Relaxed surfaces of CaHfSb2 (R-3m)

Miller indices refer to the conventional cell with roughly a = 4.2 Å, c = 21.6 Å. A slab's termination, or an adsorbate's site, needn't be the most stable one. Unless it was free, the lattice is the bulk crystal's, which may come from another functional.

A (10-14) slab (5 Ca, 5 Hf and 10 Sb atoms), relaxed in PBEsol:
20
Lattice="4.1375 0 0 0 8.6828 0 0 0 27.1762" pbc="T T F"
Sb 0 5.089 7.35
Sb 0 0.361 7.603
Ca 2.069 2.734 7.579
Hf 2.069 7.021 7.851
Hf 0 0.444 10.572
Ca 0 4.747 10.551
Sb 2.069 7.071 10.608
Sb 2.069 2.447 10.674
Sb 0 0.343 13.485
Hf 2.069 2.37 13.588
Ca 2.069 6.711 13.588
Sb 0 4.396 13.691
Sb 2.069 2.292 16.502
Hf 0 4.296 16.604
Sb 2.069 6.351 16.569
Ca 0 8.676 16.625
Hf 2.069 6.401 19.326
Ca 2.069 2.005 19.598
Sb 0 4.378 19.573
Sb 0 8.333 19.826

A (10-17) slab (14 Ca, 14 Hf and 28 Sb atoms), relaxed in PBEsol:
56
Lattice="8.2751 0 0 -2.0688 11.0666 0 0 0 31.4527" pbc="T T F"
Ca 6.203 10.542 7.718
Sb 0.103 8.667 8.167
Sb 4.034 8.661 8.169
Sb -0.023 4.843 8.979
Sb 4.162 4.87 9.006
Hf 2.064 6.802 9.043
Hf 6.211 6.867 9.016
Ca 2.094 2.78 9.888
Ca 6.183 2.751 9.895
Sb 4.133 0.501 10.425
Sb 0.005 0.545 10.51
Hf 0.02 9.616 10.929
Hf 4.117 9.622 10.928
Sb 2.068 7.669 11.663
Sb 6.206 7.687 11.66
Ca -0.007 5.411 12.177
Ca 4.145 5.423 12.202
Sb 2.071 3.223 12.923
Sb 6.204 3.218 12.924
Hf 4.136 1.216 13.293
Hf 0.002 1.259 13.382
Sb -0.008 10.313 13.747
Sb 4.146 10.314 13.748
Ca 2.068 8.146 14.661
Ca 6.207 8.136 14.663
Sb 0.004 5.917 15.272
Sb 4.134 5.931 15.309
Hf 2.083 3.939 15.728
Hf 6.193 3.945 15.725
Sb 4.141 1.953 16.144
Sb -0.004 1.967 16.18
Ca 0 10.814 16.79
Ca 4.138 10.804 16.792
Sb 2.061 8.636 17.705
Sb 6.214 8.637 17.706
Hf -0.002 6.625 18.07
Hf 4.139 6.668 18.16
Sb 2.071 4.665 18.529
Sb 6.204 4.661 18.53
Ca 0.007 2.472 19.276
Ca 4.13 2.46 19.25
Sb 2.069 0.196 19.793
Sb 6.207 0.215 19.79
Hf 2.089 9.328 20.524
Hf 6.187 9.334 20.523
Sb -0.005 7.338 20.943
Sb 4.142 7.382 21.028
Ca 2.092 5.132 21.558
Ca 6.181 5.104 21.565
Hf 2.064 1.016 22.436
Hf 6.211 1.082 22.41
Sb 4.113 3.013 22.447
Sb 0.023 3.04 22.474
Sb 2.172 10.289 23.284
Sb 6.103 10.283 23.285
Ca 0.004 8.408 23.734

A (10-17) slab (7 Ca, 7 Hf and 14 Sb atoms), relaxed in PBEsol with the first 12 atoms held:
28
Lattice="4.1375 0 0 -2.0688 11.0666 0 0 0 30.7366" pbc="T T F"
Ca 0 5.414 12.205
Sb 2.069 3.212 12.921
Hf 0 1.235 13.379
Sb 0 10.323 13.837
Ca 2.069 8.121 14.553
Sb 0 5.92 15.269
Hf 2.069 3.942 15.726
Sb 0 1.964 16.184
Ca 0 10.829 16.9
Sb 2.069 8.627 17.616
Hf 0 6.649 18.074
Sb 2.069 4.671 18.532
Ca 2.069 10.612 7.75
Sb 0 8.575 8.118
Sb 0 4.822 8.941
Hf 2.069 6.768 8.992
Ca 2.069 2.776 9.914
Sb 0 0.529 10.534
Hf 0 9.617 11.041
Sb 2.069 7.648 11.593
Ca 0 2.469 19.287
Sb 2.069 0.211 19.837
Hf 2.069 9.293 20.463
Sb 0 7.355 20.955
Ca 2.069 5.141 21.63
Hf 2.069 0.96 22.499
Sb 0 2.952 22.467
Sb 2.069 10.158 23.178
